Relaxed structures: amorphous SiO2/HfO2 with an oxide layer of 75% W and 25% Ga

Each slab has the added oxide between SiO2 below and HfO2 above. Learned potentials melted, quenched and relaxed it. DFT then relaxed only its middle, for up to 12 steps.

A slab (Ga2Hf24O117Si24W6), relaxed in r2SCAN:
173
Lattice="10.5 0 0 0 10.5 0 0 0 30" pbc="T T F"
O 0.84 8.941 5.06
O 9.098 7.178 5.302
O 3.725 9.862 5.323
O 5.346 7.885 5.379
O 6.382 10.398 5.514
O 1.665 0.791 5.627
O 8.989 4.465 5.564
O 8.192 1.866 5.72
O 2.261 3.598 5.791
O 4.191 5.452 5.755
O 6.791 5.821 5.78
Si 9.937 8.491 5.839
Si 2.143 9.735 5.764
Si 5.168 9.394 5.947
O 8.937 9.77 5.928
Si 8.383 5.905 6.049
Si 7.77 0.373 6.228
Si 5.375 6.476 6.178
Si 1.586 2.216 6.389
Si 9.028 3.075 6.416
O 0.037 2.566 6.595
Si 2.922 4.879 6.583
O 1.899 6.135 6.822
O 2.336 8.826 7.125
O 10.449 7.977 7.293
Si 1.474 7.513 7.602
O 5.347 9.317 7.575
O 8.534 5.994 7.674
O 7.542 0.557 7.823
O 2.355 1.893 7.775
O 5.153 6.781 7.775
O 8.458 3.424 7.914
O 3.437 4.273 8.014
Si 5.214 8.133 8.69
Si 2.932 2.97 8.829
Si 8.52 4.809 8.784
O 1.589 7.334 9.2
O 4.41 2.498 9.318
Si 7.333 0.697 9.383
O 7.165 5.121 9.633
O 6.569 7.79 9.588
O 9.812 4.898 9.737
O 4.111 8.56 9.77
O 5.816 0.249 9.861
O 7.057 2.241 9.914
O 8.497 10.411 10.103
Si 5.495 1.834 10.247
O 2.007 2.822 10.178
O 2.739 0.279 10.412
Si 7.008 6.505 10.48
Si 1.14 7.778 10.702
O 10.456 8.871 10.665
O 0.218 0.99 10.901
Si 1.763 1.436 11.043
Si 3.472 9.432 10.982
Si 9.727 10.228 11.106
Si 9.768 5.628 11.193
O 8.472 6.633 11.213
O 0.606 6.462 11.463
O 2.353 8.408 11.549
O 5.86 6.297 11.612
O 5.095 1.946 11.799
O 4.394 9.905 12.234
O 9.71 4.434 12.291
O 2.05 1.485 12.634
O 9.098 10.152 12.609
Si 5.064 0.734 12.89
O 8.398 2.158 12.954
O 7.25 4.738 13.225
O 6.555 0.33 13.34
Si 8.141 0.634 13.464
W 5.732 5.985 13.461
O 3.957 6.255 13.616
O 2.633 3.66 13.822
W 8.747 3.854 13.777
Si 2.665 2.073 14.02
O 4.228 1.422 14.127
O 6.469 7.31 14.209
O 5.307 4.595 14.839
O 9.473 5.192 14.806
Ga 3.39 4.91 14.867
O 9.816 2.719 15.017
O 8.477 0.527 15.055
O 7.493 3.236 15.264
O 1.954 1.609 15.412
O 2.508 6.087 16.056
Hf 5.638 3.035 16.189
W 8.72 1.909 16.323
O 3.615 3.594 16.366
Ga 9.293 5.263 16.603
O 7.65 6.082 16.628
O 7.059 1.71 17.049
O 5.034 7.132 17.006
O 4.377 1.26 17.208
Hf 2.335 2.383 17.189
O 9.746 0.941 17.477
O 9.159 3.6 17.461
O 1.254 4.111 17.574
O 10.427 6.37 17.561
O 5.871 4.312 17.666
W 1.96 5.971 17.745
W 6.335 6.395 17.809
O 1.934 7.574 18.517
O 2.849 10.057 18.641
O 3.363 5.353 18.808
O 7.165 7.708 18.78
W 4.354 0.541 18.919
O 1.022 2.068 19.061
O 3.414 2.488 19.066
O 5.607 9.804 19.108
Hf 10.304 3.859 19.256
O 0.242 9.184 19.433
Hf 10.115 0.576 19.49
O 5.784 2.017 19.485
Hf 4.94 3.891 19.591
O 0.998 5.548 19.648
O 5.842 5.734 19.575
Hf 10.189 7.217 19.608
O 8.941 5.357 19.714
O 8.321 0.074 20.141
O 9.09 2.436 20.061
Hf 2.178 9.184 20.534
Hf 7.018 9.068 20.579
O 3.532 0.532 20.738
Hf 7.297 1.891 20.806
Hf 2.249 2.267 20.827
O 3.436 7.673 20.779
O 8.647 7.657 20.831
Hf 2.581 5.92 20.88
Hf 7.396 5.937 20.868
O 3.548 4.05 21.09
O 0.929 0.508 21.179
O 0.814 3.668 21.226
O 6.466 3.885 21.152
O 0.956 7.437 21.238
O 6.211 0.308 21.394
O 6.126 7.445 21.361
O 2.104 2.159 22.92
O 7.353 2.171 22.912
O 2.106 5.665 22.919
O 7.356 5.657 22.912
O 2.103 9.162 22.919
O 7.351 9.158 22.911
O 4.827 2.164 23.106
O 10.079 2.164 23.106
O 4.83 5.662 23.104
O 10.082 5.665 23.111
O 4.825 9.164 23.107
O 10.076 9.164 23.106
Hf 0.696 0.413 23.402
Hf 5.942 0.413 23.395
Hf 0.699 3.913 23.402
Hf 5.95 3.913 23.397
Hf 0.698 7.414 23.404
Hf 5.945 7.413 23.394
Hf 3.364 2.161 24.502
Hf 8.611 2.163 24.496
Hf 3.366 5.661 24.5
Hf 8.611 5.661 24.498
Hf 3.361 9.161 24.503
Hf 8.609 9.161 24.495
O 2.07 0.412 24.874
O 4.512 0.413 24.927
O 7.319 0.414 24.86
O 9.759 0.413 24.924
O 2.075 3.914 24.872
O 4.517 3.912 24.925
O 7.322 3.915 24.873
O 9.764 3.911 24.926
O 2.073 7.415 24.875
O 4.515 7.412 24.923
O 7.321 7.41 24.864
O 9.761 7.414 24.927

A slab (Ga2Hf24O117Si24W6), relaxed in r2SCAN:
173
Lattice="10.5 0 0 0 10.5 0 0 0 30" pbc="T T F"
O 9.739 0.756 5.076
O 1.187 9.284 5.206
O 9.006 8.667 5.404
O 8.738 3.546 5.503
O 8.251 6.157 5.487
Si 10.173 9.781 5.662
O 3.973 8.956 5.805
O 6.047 0.08 5.921
O 2.245 6.961 5.863
Si 9.345 2.083 5.987
O 5.645 2.652 6.012
O 3.972 4.904 6.012
O 6.487 8.022 6.074
Si 2.411 8.58 6.077
Si 8.047 7.609 6.201
Si 8.325 4.835 6.424
O 3.032 2.526 6.53
Si 5.438 9.182 6.48
Si 4.377 3.445 6.644
Si 6.451 1.424 6.724
O 0.265 2.458 6.653
O 8.058 1.578 6.847
Si 2.793 5.747 6.791
Si 1.647 2.975 7.285
O 1.712 4.614 7.263
O 6.914 4.845 7.271
O 10.213 9.863 7.283
O 9.506 5.06 7.537
O 2.159 9.079 7.613
O 8.411 7.379 7.81
O 3.34 6.514 8.103
O 5.422 9.258 8.123
O 4.755 3.789 8.204
O 0.404 7.352 8.206
Si 0.667 8.96 8.227
O 5.941 1.275 8.257
Si 9.608 6.411 8.435
O 1.731 2.239 8.714
Si 6.05 4.673 8.652
Si 5.942 10.419 9.131
O 5.485 6.048 9.367
Si 3.921 6.508 9.595
O 0.353 9.46 9.674
O 6.881 3.899 9.839
O 7.434 10.142 9.754
O 10.46 3.517 10.042
O 9.515 6.021 9.989
Si 1.214 2.497 10.222
O 3.583 7.93 10.342
O 4.941 0.171 10.372
O 3.15 5.42 10.488
Si 9.988 4.789 10.936
O 0.796 1.152 10.976
Si 0.406 10.11 11.117
Si 7.928 0.197 11.215
O 7.945 1.824 11.152
O 2.3 3.156 11.217
Si 7.442 3.369 11.279
Si 2.35 4.705 11.682
O 9.369 10.092 11.688
O 8.678 4.313 11.751
O 0.792 5.222 11.811
Si 3.005 8.468 11.784
O 1.598 9.278 11.83
Si 5.159 0.027 11.974
O 6.743 10.232 12.245
O 6.337 3.44 12.483
O 4.172 9.36 12.456
O 4.732 1.385 12.733
O 2.832 7.189 12.746
O 3.157 4.814 13.088
Si 5.582 2.491 13.55
W 3.501 6.305 14.293
O 6.636 1.631 14.526
O 5.245 6.583 14.46
O 0.101 8.138 14.523
O 9.309 2.935 14.61
O 4.699 3.2 14.691
O 2.107 10.331 14.757
O 7.866 8.332 15
O 1.533 2.491 15.087
O 5.091 9.364 15.129
O 2.992 7.777 15.224
O 9.794 0.251 15.464
W 10.352 2.044 15.606
Ga 3.166 3.15 15.642
O 2.948 5.133 15.6
Ga 6.165 7.94 15.601
W 9.495 8.882 15.571
W 3.335 9.643 15.733
O 4.093 1.006 16.185
W 5.944 1.308 16.225
O 0.62 5.576 16.599
O 6.862 0.021 16.865
O 9.851 8.31 17.19
O 10.063 2.575 17.257
O 6.308 2.678 17.257
O 6.184 7.513 17.301
O 2.801 3.483 17.414
O 2.776 9.309 17.362
W 1.957 5.304 17.618
O 3.251 6.576 17.758
O 1.09 6.693 18.963
O 4.69 1.401 19.073
O 1.32 4.265 19.128
O 8.298 6.735 19.102
Hf 6.615 7.982 19.148
O 8.176 1.486 19.175
O 8.185 3.969 19.214
Hf 2.795 8.105 19.218
O 4.7 8.939 19.229
O 8.221 9.269 19.151
O 1.226 1.646 19.254
O 4.711 3.981 19.305
O 1.105 9.265 19.279
Hf 9.894 7.973 19.413
Hf 3.042 2.607 19.478
Hf 6.452 2.647 19.468
Hf 9.858 2.603 19.45
O 6.224 6.384 20.383
O 3.066 6.413 20.523
Hf 8.168 5.363 20.597
Hf 4.722 10.442 20.638
Hf 1.202 0.144 20.75
Hf 8.16 0.055 20.711
Hf 4.679 5.216 20.835
Hf 1.19 5.448 20.813
O 3.017 1.097 20.904
O 6.396 1.142 20.874
O 9.919 1.137 20.893
O 9.961 6.43 20.88
O 2.886 3.889 21.137
O 6.484 3.943 21.146
O 10.044 3.922 21.051
O 2.918 9.12 21.077
O 6.486 9.145 21.078
O 9.881 9.136 21.127
O 1.179 2.154 22.735
O 4.704 2.155 22.738
O 8.192 2.152 22.741
O 1.194 7.404 22.733
O 4.714 7.406 22.731
O 8.204 7.403 22.736
O 1.196 4.68 22.933
O 4.702 4.681 22.934
O 8.198 4.683 22.939
O 1.195 9.932 22.926
O 4.699 9.934 22.924
O 8.198 9.934 22.933
Hf 2.947 3.574 23.218
Hf 6.449 3.568 23.227
Hf 9.944 3.567 23.224
Hf 2.948 8.823 23.211
Hf 6.45 8.819 23.215
Hf 9.946 8.818 23.217
Hf 1.191 0.905 24.318
Hf 4.696 0.904 24.319
Hf 8.194 0.905 24.326
Hf 1.2 6.157 24.319
Hf 4.705 6.159 24.319
Hf 8.202 6.159 24.326
O 2.938 2.204 24.685
O 6.444 2.202 24.703
O 9.937 2.202 24.702
O 2.951 5.017 24.742
O 9.953 5.012 24.748
O 2.955 7.457 24.682
O 6.455 7.455 24.694
O 9.95 7.454 24.696
O 2.945 10.264 24.736
O 6.441 10.259 24.742
O 9.947 10.259 24.744
O 6.449 5.013 24.75

A slab (Ga2Hf24O117Si24W6), relaxed in r2SCAN:
173
Lattice="10.5 0 0 0 10.5 0 0 0 30" pbc="T T F"
O 8.508 2.124 5.234
O 8 7.351 5.245
O 0.157 7.94 5.201
O 2.84 7.321 5.284
O 0.565 1.267 5.388
O 5.411 6.386 5.449
O 2.162 9.77 5.398
O 5.884 2.443 5.473
O 3.276 1.653 5.605
O 7.429 4.682 5.602
O 9.048 9.944 5.6
Si 1.643 8.293 5.781
Si 9.534 1 5.867
Si 7.337 3.072 5.907
Si 6.974 6.236 5.92
Si 9.2 8.319 5.851
Si 1.981 0.748 6.014
Si 3.934 6.487 6.143
Si 4.66 1.943 6.423
O 3.195 5.057 6.368
O 4.979 0.571 7.239
O 1.437 8.235 7.378
O 9.583 1.3 7.47
O 7.467 2.858 7.515
O 4.41 3.12 7.512
O 7.012 6.582 7.522
O 9.196 7.953 7.454
O 4.149 7.168 7.585
O 1.915 0.639 7.659
Si 3.121 4.091 7.656
O 1.792 3.168 7.788
O 7.395 0.229 8.085
Si 8.22 1.629 8.274
Si 5.835 0.018 8.492
Si 8.152 7.243 8.482
O 5.497 8.963 8.661
Si 1.658 9.112 8.674
Si 1.863 1.843 8.751
O 3.039 5.035 8.966
Si 4.385 7.881 8.988
O 8.953 6.013 9.181
O 3.038 8.8 9.363
O 7.748 8.26 9.614
O 0.422 9.486 9.555
O 3.183 1.942 9.662
O 0.636 1.738 9.76
O 8.483 1.972 9.773
O 5.701 0.673 9.984
O 4.631 6.721 10.08
Si 3.612 5.479 10.43
Si 9.123 5.577 10.741
O 4.142 4.075 11.027
O 8.257 4.263 10.978
O 0.188 5.426 11.106
Si 3.41 2.629 11.168
Si 8.346 2.683 11.223
Si 7.935 8.196 11.232
Si 0.136 9.381 11.227
Si 0.643 1.758 11.418
O 2.578 6.066 11.491
O 9.05 9.368 11.518
Si 5.811 1.048 11.617
O 0.85 8.005 11.57
O 8.621 6.799 11.662
O 0.818 0.197 11.844
O 6.984 2.139 11.829
O 1.923 2.663 11.832
O 6.482 8.218 11.798
O 4.371 1.681 11.976
O 9.746 2.318 11.957
Si 1.105 6.457 11.989
O 3.786 8.443 12.605
O 6.013 10.396 12.68
W 5.326 8.683 13.297
O 0.793 6.364 13.568
O 9.08 4.61 13.782
O 5.838 7.134 14.071
W 9.777 5.908 14.643
O 7.971 1.489 14.719
O 5.458 3.184 14.685
O 8.489 7.082 14.816
O 5.004 9.475 14.939
Ga 6.502 6.571 15.722
O 1.758 9.901 15.669
O 4.902 5.502 16.057
W 5.392 3.782 16.274
O 7.24 4.941 16.265
O 10.124 5.255 16.284
O 9.61 10.49 16.343
W 8.126 1.171 16.374
O 6.784 0.004 16.711
O 9.538 2.547 16.849
W 4.976 9.458 16.839
O 3.857 3.035 16.91
Ga 8.726 4.212 16.984
O 6.518 7.899 16.952
O 0.108 8.079 17.006
W 0.7 9.791 16.988
O 3.983 0.329 17.126
O 6.883 2.612 17.073
O 3.754 8.162 17.114
O 0.972 0.789 18.21
O 8.652 6.446 18.705
O 1.613 9.005 18.712
O 8.494 1.207 18.766
O 8.648 3.827 18.818
O 5.298 3.939 18.792
O 1.615 6.406 18.787
O 5.448 9.3 18.751
Hf 3.559 2.607 18.902
O 1.602 3.439 18.851
O 8.694 8.961 18.888
O 5.211 1.435 19.023
Hf 10.314 2.369 18.979
O 5.098 6.715 18.985
Hf 6.958 7.706 19.024
Hf 3.268 7.57 19.097
Hf 10.327 7.568 19.076
Hf 6.887 2.454 19.261
O 3.15 0.969 20.181
Hf 1.612 4.96 20.298
Hf 1.542 10.305 20.31
Hf 8.646 5.139 20.388
Hf 5.149 5.21 20.372
Hf 8.589 10.307 20.351
Hf 5.112 10.425 20.373
O 10.374 0.972 20.511
O 3.303 6.153 20.613
O 10.399 6.161 20.592
O 6.947 6.251 20.564
O 6.906 0.97 20.718
O 10.341 3.627 20.738
O 3.468 3.666 20.692
O 3.395 8.932 20.688
O 6.932 3.723 20.829
O 6.864 8.935 20.773
O 10.438 8.871 20.761
O 1.643 4.795 22.449
O 5.14 4.802 22.446
O 8.642 4.796 22.444
O 1.644 10.044 22.448
O 8.639 10.047 22.445
O 5.142 10.051 22.444
O 1.641 2.267 22.64
O 5.141 2.274 22.638
O 8.642 2.269 22.64
O 1.641 7.516 22.642
O 5.141 7.524 22.645
O 8.642 7.519 22.635
Hf 3.39 3.387 22.93
Hf 6.892 3.388 22.927
Hf 10.393 3.383 22.93
Hf 3.39 8.636 22.932
Hf 6.892 8.638 22.928
Hf 10.392 8.633 22.927
Hf 1.641 0.797 24.032
Hf 5.141 0.801 24.028
Hf 8.64 0.798 24.03
Hf 1.641 6.047 24.033
Hf 8.641 6.049 24.027
Hf 5.141 6.05 24.033
O 3.392 4.755 24.404
O 6.892 4.755 24.401
O 10.391 4.753 24.401
O 3.392 10.005 24.405
O 6.891 10.006 24.403
O 10.39 10.003 24.398
O 3.39 1.946 24.456
O 6.89 1.948 24.453
O 10.391 1.945 24.459
O 3.389 7.196 24.46
O 6.894 7.198 24.455
O 10.388 7.196 24.456

A slab (Ga2Hf24O117Si24W6), relaxed in r2SCAN:
173
Lattice="10.5 0 0 0 10.5 0 0 0 31" pbc="T T F"
O 2.934 7.616 5.461
O 2.021 5.082 5.614
O 2.283 10.496 5.829
O 10.009 3.853 5.98
O 4.697 5.555 6.019
Si 3.159 6.142 6.145
O 1.854 2.555 6.234
O 7.084 4.106 6.235
Si 2.674 8.983 6.343
Si 1.091 3.98 6.413
O 6.705 0.15 6.593
Si 2.622 1.268 6.813
O 4.266 1.364 6.8
Si 8.585 3.684 6.826
O 9.384 10.019 6.789
Si 6.032 5.204 6.909
O 4.204 9.258 6.92
Si 5.177 0.056 7.2
O 8.49 2.088 7.17
O 6.965 6.523 7.162
O 1.292 8.655 7.174
Si 8.154 0.487 7.321
O 9.471 7.399 7.393
Si 10.236 8.835 7.585
O 2.877 6.383 7.732
O 1.141 4.42 7.979
O 8.774 4.814 8.006
Si 8.352 6.4 8.025
O 2.164 1.002 8.372
O 5.543 4.683 8.383
Si 2.068 5.465 8.795
O 5.476 10.496 8.762
O 8.065 0.122 8.899
O 4.007 2.534 9.246
O 10.206 9.215 9.166
Si 4.568 4.032 9.509
O 8.081 6.871 9.547
O 1.054 6.245 9.738
Si 2.916 1.446 9.782
O 3.212 4.872 9.756
Si 9.146 10.133 9.98
Si 5.242 10.376 10.343
O 3.668 0.193 10.458
O 9.797 0.924 10.654
O 5.456 3.979 10.828
Si 8.451 7.523 10.976
O 5.419 8.893 10.985
O 8.323 9.146 10.984
O 2.127 1.978 11.097
Si 0.949 6.788 11.242
O 6.151 0.897 11.289
O 9.947 7.258 11.411
O 1.988 7.999 11.405
O 8.482 3.006 11.708
Si 9.4 1.707 12.028
Hf 6.586 3.076 12.074
O 7.559 6.841 12.114
O 1.155 5.733 12.453
Si 5.04 8.508 12.515
O 1.359 10.264 12.472
Si 1.664 1.354 12.56
O 5.081 6.891 12.716
O 0.261 2.11 12.791
Si 2.086 8.855 12.8
Ga 6.922 0.192 12.922
O 8.594 0.696 12.967
O 3.67 9.169 12.992
Si 6.497 6.209 13.114
O 6.569 4.634 13.265
O 6.176 9.168 13.488
O 6.077 1.913 13.671
O 2.635 1.525 13.874
O 1.489 7.976 13.979
W 0.938 5.974 14.326
O 6.808 6.756 14.641
O 0.675 4.304 14.661
O 2.808 5.893 14.943
O 9.851 6.684 14.886
O 7.371 0.679 15.302
Si 6.128 1.713 15.282
O 4.725 0.964 15.629
O 4.5 7.736 15.696
W 2.883 1.234 15.763
O 1.761 10.302 15.937
O 9.235 9.383 15.968
W 6.26 7.668 16.094
O 2.29 2.757 16.27
O 6.415 2.828 16.359
Ga 9.792 7.69 16.475
Si 8.05 10.299 16.451
W 2.93 6.668 16.607
O 1.112 6.751 16.576
O 6.707 9.279 16.722
O 8.035 6.929 16.956
O 0.056 0.984 17.506
O 5.71 6.71 17.529
O 3.431 5.301 17.573
O 8.222 0.645 17.788
O 3.135 0.773 17.76
O 3.005 8.148 17.788
Hf 1.719 9.896 17.947
O 8.524 4.739 18.174
O 10.489 8.491 18.182
Hf 6.686 2.548 18.338
O 5.864 4.458 18.333
W 7.17 5.849 18.458
O 5.611 1.037 18.734
W 9.756 1.181 19.045
O 7.616 7.487 19.38
O 8.341 2.435 19.461
O 2.96 2.853 19.635
O 0.986 0.386 19.651
O 0.179 2.802 19.713
Hf 4.06 4.614 19.669
Hf 4.02 1.113 19.849
O 2.638 6.275 19.753
Hf 4.002 7.94 19.903
Hf 9.46 8.164 19.923
O 3.099 9.749 19.865
O 5.256 6.316 19.956
O 9.185 10.275 20.007
O 10.108 6.22 20.149
Hf 9.306 4.316 20.248
O 7.478 5.309 20.258
O 5.511 3.208 20.463
O 5.655 8.735 20.84
O 0.711 8.236 21.066
Hf 1.597 2.864 21.271
Hf 1.482 6.319 21.356
Hf 6.714 6.966 21.393
O 3.008 4.533 21.529
O 2.69 1.168 21.625
Hf 1.232 10.126 21.586
O 5.124 0.795 21.671
O 3.34 7.659 21.732
O 8.231 8.458 21.697
O 0.353 4.489 21.755
O 8.368 3.748 21.909
O 0.125 1.248 21.973
Hf 6.409 3.143 22.32
Hf 6.474 9.935 22.475
O 5.628 5.136 22.555
O 7.446 1.342 22.721
O 8.028 6.297 22.93
O 6 7.812 23.181
O 2.473 9.621 23.179
O 2.109 2.977 23.305
O 2.327 6.237 23.319
O 10.484 9.596 23.303
Hf 3.685 0.985 23.441
Hf 9.29 0.842 23.593
O 4.733 2.803 23.594
Hf 3.627 4.597 23.619
Hf 9.324 4.665 23.559
O 10.37 6.455 23.557
Hf 3.916 8.021 23.628
O 9.979 2.76 23.798
O 4.912 9.945 23.866
Hf 8.986 7.964 23.964
O 7.983 9.758 23.962
O 7.415 4.177 24.339
Hf 6.541 6.041 24.418
O 4.546 6.188 24.679
Hf 1.292 9.694 24.892
Hf 1.116 2.809 24.999
Hf 1.23 6.347 25.018
O 2.504 1.026 25.104
O 0 0.844 25.286
O 2.496 4.452 25.327
O 0.02 4.635 25.339
O 2.585 8.073 25.258
O 7.816 7.168 25.369
O 0.058 8.105 25.443

A slab (Ga2Hf24O117Si24W6), relaxed in r2SCAN:
173
Lattice="10.5 0 0 0 10.5 0 0 0 30" pbc="T T F"
O 0.076 7.246 5.003
O 2.615 6.814 5.179
O 7.717 6.801 5.532
O 3.907 4.44 5.584
O 1.752 9.341 5.645
O 5.443 2.107 5.67
O 6.523 4.466 5.721
O 3.986 0.092 5.829
O 5.176 6.732 5.822
Si 1.427 7.761 5.755
Si 9.23 7.217 5.932
Si 3.738 6.014 6.012
O 6.92 10.473 6.015
Si 5.208 3.607 6.147
O 9.103 8.836 6.118
Si 5.449 0.635 6.349
Si 6.545 5.991 6.288
Si 2.524 10.424 6.577
O 1.488 1.186 6.803
Si 8.323 10.082 6.786
O 9.348 0.839 6.988
O 10.342 3.313 7.017
O 9.539 5.99 6.976
O 1.266 7.563 7.372
Si 0.108 1.765 7.497
O 3.376 6.123 7.597
O 5.057 3.62 7.763
Si 10.142 4.735 7.797
O 6.45 5.825 7.939
O 5.37 0.556 7.969
O 2.964 9.984 8.096
O 7.96 9.428 8.212
O 1.083 5.178 8.408
Si 2.001 6.512 8.368
Si 5.653 4.68 8.826
Si 4.172 0.146 8.974
O 9.129 4.46 9.03
O 0.211 1.788 9.141
O 3.677 1.498 9.71
O 6.627 3.846 9.811
O 4.473 5.186 9.843
O 2.219 7.159 9.824
Si 8.267 9.584 9.756
O 7.98 0.645 10.099
O 4.692 9.626 10.113
O 9.717 9.037 10.341
Si 9.518 4.837 10.557
O 9.76 6.42 10.578
O 7.21 8.708 10.601
Si 0.329 2.254 10.714
O 0.299 3.883 10.89
Si 3.265 1.76 11.253
O 1.663 1.636 11.367
Si 6.888 3.894 11.407
Si 4.188 4.797 11.409
Si 2.352 7.266 11.442
Si 9.868 7.792 11.419
Si 8.115 1.213 11.616
O 3.647 3.282 11.624
O 8.329 4.58 11.622
O 9.628 1.745 11.676
Si 4.444 9.556 11.722
O 7.018 2.362 11.942
O 3.1 5.889 11.947
O 3.248 8.505 11.946
O 5.686 4.752 12.095
O 0.869 7.634 12.059
O 3.982 0.581 12.153
Si 7.33 8.954 12.213
O 8.645 7.972 12.532
O 5.729 8.995 12.578
O 7.865 10.452 12.608
O 4.42 4.229 14.612
O 0.7 0.559 14.815
O 6.984 7.943 14.808
O 9.394 3.371 15.059
O 3.892 6.933 15.326
O 6.766 5.251 15.611
O 6.657 2.55 15.881
W 5.157 3.626 16.016
O 0.296 5.535 16.19
W 7.016 6.899 16.155
O 3.944 9.501 16.173
W 0.428 0.371 16.465
O 4.016 2.27 16.482
W 10.244 3.804 16.455
O 0.083 9.071 16.498
O 0.823 2.379 16.774
W 3.863 7.829 16.759
O 8.645 7.09 16.895
O 9.154 0.771 17.012
Ga 3.953 0.615 17.218
Hf 0.162 7.209 17.322
O 2.2 7.484 17.425
O 5.659 7.466 17.362
O 2.047 0.125 17.47
Hf 7.364 1.579 17.452
O 5.078 4.694 17.489
O 5.839 0.247 17.554
O 8.992 3.73 17.785
O 1.953 4.658 17.991
O 6.695 2.82 18.912
O 10.262 6.191 19.044
O 0.308 8.621 19.135
O 3.965 8.616 19.07
O 3.853 0.597 19.187
O 7.592 0.54 19.335
O 3.783 3.263 19.32
O 7.502 8.556 19.288
O 7.409 5.508 19.391
O 0.334 0.641 19.454
Hf 5.598 4.492 19.506
O 3.811 5.734 19.515
Hf 5.766 9.709 19.455
Hf 2.095 9.834 19.522
W 2.309 4.393 19.646
Ga 9.171 4.644 19.56
O 0.46 3.79 19.759
Hf 9.171 9.772 19.77
O 8.896 3.065 20.681
Hf 3.9 1.837 20.823
Hf 7.261 1.944 20.808
Hf 0.305 7.144 20.772
Hf 7.408 7.051 20.769
Hf 3.926 7.253 20.789
Hf 0.256 2.068 20.855
O 2.118 8.242 20.87
O 5.661 8.274 20.959
O 5.628 0.458 21.142
O 2.174 2.941 21.086
O 5.579 3.086 21.123
O 1.921 5.68 21.114
O 2.246 0.418 21.239
O 5.646 5.797 21.235
O 9.167 8.321 21.158
O 9.104 0.579 21.337
O 9.165 5.76 21.276
O 0.371 1.642 22.922
O 3.862 1.642 22.922
O 7.368 1.637 22.919
O 0.374 6.889 22.903
O 3.857 6.89 22.904
O 7.368 6.884 22.901
O 0.369 4.36 23.115
O 3.869 4.361 23.115
O 7.369 4.355 23.105
O 0.372 9.614 23.105
O 3.868 9.614 23.105
O 7.369 9.61 23.098
Hf 2.119 0.233 23.402
Hf 5.62 0.228 23.397
Hf 9.121 0.227 23.398
Hf 2.119 5.477 23.393
Hf 5.62 5.472 23.389
Hf 9.119 5.471 23.389
Hf 0.369 2.89 24.509
Hf 3.869 2.891 24.508
Hf 7.369 2.888 24.505
Hf 0.371 8.137 24.489
Hf 3.868 8.139 24.49
Hf 7.37 8.136 24.484
O 2.118 1.595 24.884
O 5.62 1.592 24.875
O 9.119 1.59 24.877
O 2.119 4.04 24.928
O 5.622 4.037 24.927
O 9.116 4.035 24.926
O 2.118 6.845 24.868
O 5.617 6.843 24.855
O 9.12 6.84 24.857
O 2.119 9.287 24.921
O 5.621 9.283 24.916
O 9.118 9.28 24.914
